Relaxed structures: F-43m BeS(110) on I4/mmm Bi2O2Se(103)

6 cells of BeS(110) on 3 of Bi2O2Se(103), with [1-10] along [3-3-1]; the film is strained by +0.2% and −2.2% in the plane and +0.8% along its normal. The learned potential PET-MAD placed the film on the substrate, for up to three pairs of terminations. DFT then relaxed up to 6 Å on each side of the interface, with the rest of the substrate held and the rest of the film rigid, and the same atoms of each slab alone.

The strained slab of F-43m BeS(110) alone (66 Be and 66 S atoms), relaxed in r2SCAN+rVV10:
132
Lattice="-5.8267 -8.4443 0 5.8267 -8.4443 0 0 0 30.72" pbc="T T F"
S -0.223 -15.012 6.612
S 1.719 -12.197 6.612
S -2.166 -9.382 6.612
S 3.661 -9.382 6.612
S -0.224 -6.568 6.612
S 1.718 -3.753 6.612
Be -0.028 -13.063 7.087
Be -3.913 -10.248 7.087
Be 1.914 -10.248 7.087
Be -1.971 -7.433 7.087
Be 3.856 -7.433 7.087
Be -0.029 -4.619 7.087
Be 0.681 -15.686 8.378
Be 2.624 -12.871 8.377
S -1.246 -12.164 8.448
Be -1.261 -10.056 8.377
Be 4.566 -10.056 8.378
S -5.131 -9.349 8.448
S 0.696 -9.349 8.448
Be 0.681 -7.241 8.377
S -3.189 -6.535 8.448
S 2.638 -6.534 8.448
Be 2.623 -4.427 8.377
S -1.246 -3.719 8.448
S -0.267 -14.986 10.159
Be -0.284 -12.878 10.186
S 1.675 -12.172 10.159
Be -4.169 -10.064 10.186
Be 1.658 -10.064 10.186
S -2.21 -9.357 10.159
S 3.617 -9.357 10.159
Be -2.226 -7.249 10.186
Be 3.6 -7.249 10.186
S -0.267 -6.542 10.159
Be -0.285 -4.434 10.186
S 1.675 -3.727 10.159
Be 0.681 -15.69 11.895
Be 2.623 -12.875 11.895
S -1.246 -12.165 11.895
Be -1.261 -10.06 11.895
Be 4.565 -10.06 11.895
S -5.131 -9.351 11.895
S 0.696 -9.35 11.895
Be 0.681 -7.245 11.895
S -3.189 -6.536 11.895
S 2.638 -6.536 11.895
Be 2.623 -4.431 11.895
S -1.246 -3.721 11.895
S -0.275 -14.98 13.628
Be -0.29 -12.875 13.629
S 1.667 -12.165 13.628
Be -4.175 -10.06 13.629
Be 1.652 -10.06 13.629
S -2.218 -9.351 13.628
S 3.609 -9.351 13.628
Be -2.232 -7.245 13.629
Be 3.594 -7.245 13.629
S -0.275 -6.536 13.628
Be -0.29 -4.431 13.629
S 1.667 -3.721 13.628
Be 0.681 -15.69 15.362
Be 2.623 -12.875 15.362
S -1.246 -12.165 15.362
Be -1.261 -10.06 15.362
Be 4.565 -10.06 15.362
S -5.131 -9.351 15.362
S 0.696 -9.35 15.362
Be 0.681 -7.245 15.362
S -3.189 -6.536 15.362
S 2.638 -6.536 15.362
Be 2.623 -4.431 15.362
S -1.246 -3.721 15.362
S -0.275 -14.98 17.095
Be -0.29 -12.875 17.095
S 1.667 -12.165 17.095
Be -4.175 -10.06 17.095
Be 1.652 -10.06 17.095
S -2.218 -9.351 17.095
S 3.609 -9.351 17.095
Be -2.232 -7.245 17.095
Be 3.594 -7.245 17.095
S -0.275 -6.536 17.095
Be -0.29 -4.431 17.095
S 1.667 -3.721 17.095
Be 0.681 -15.69 18.828
Be 2.623 -12.875 18.828
S -1.246 -12.165 18.828
Be -1.261 -10.06 18.828
Be 4.565 -10.06 18.828
S -5.131 -9.351 18.828
S 0.696 -9.35 18.828
Be 0.681 -7.245 18.828
S -3.189 -6.536 18.828
S 2.638 -6.536 18.828
Be 2.623 -4.431 18.828
S -1.246 -3.721 18.828
Be -0.289 -12.88 20.532
Be -4.173 -10.065 20.532
Be 1.653 -10.065 20.532
Be -2.231 -7.25 20.532
Be 3.595 -7.25 20.532
Be -0.289 -4.436 20.532
S -0.272 -14.987 20.564
S 1.67 -12.172 20.564
S -2.214 -9.357 20.564
S 3.613 -9.357 20.564
S -0.272 -6.543 20.564
S 1.67 -3.728 20.564
Be 0.681 -15.691 22.332
Be 2.623 -12.876 22.332
S -1.249 -12.167 22.269
Be -1.262 -10.061 22.332
Be 4.565 -10.061 22.332
S -5.133 -9.352 22.269
S 0.693 -9.352 22.269
Be 0.681 -7.246 22.332
S -3.191 -6.537 22.269
S 2.635 -6.537 22.269
Be 2.623 -4.432 22.332
S -1.249 -3.722 22.269
Be -0.01 -13.077 23.604
Be -3.895 -10.262 23.604
Be 1.932 -10.262 23.604
Be -1.952 -7.447 23.604
Be 3.874 -7.447 23.604
Be -0.01 -4.632 23.604
S -0.216 -15.018 24.1
S 1.726 -12.203 24.1
S -2.158 -9.388 24.1
S 3.669 -9.388 24.1
S -0.216 -6.573 24.1
S 1.726 -3.759 24.1
